Relaxed surfaces of Ba2CuPd (P63/mmc)

Miller indices refer to the conventional cell with roughly a = 4.5 Å, c = 16.3 Å. A slab's termination, or an adsorbate's site, needn't be the most stable one. Unless it was free, the lattice is the bulk crystal's, which may come from another functional.

A (0001) slab (4 Ba, 2 Cu and 2 Pd atoms), relaxed in r2SCAN+rVV10:
8
Lattice="4.4835 0 0 -2.2418 3.8828 0 0 0 28.1629" pbc="T T F"
Ba 0 2.589 7.944
Cu 0 0 9.912
Pd 2.242 1.294 9.912
Ba 0 2.589 11.985
Ba 2.242 1.294 16.178
Cu 0 0 18.251
Pd 0 2.589 18.251
Ba 2.242 1.294 20.218
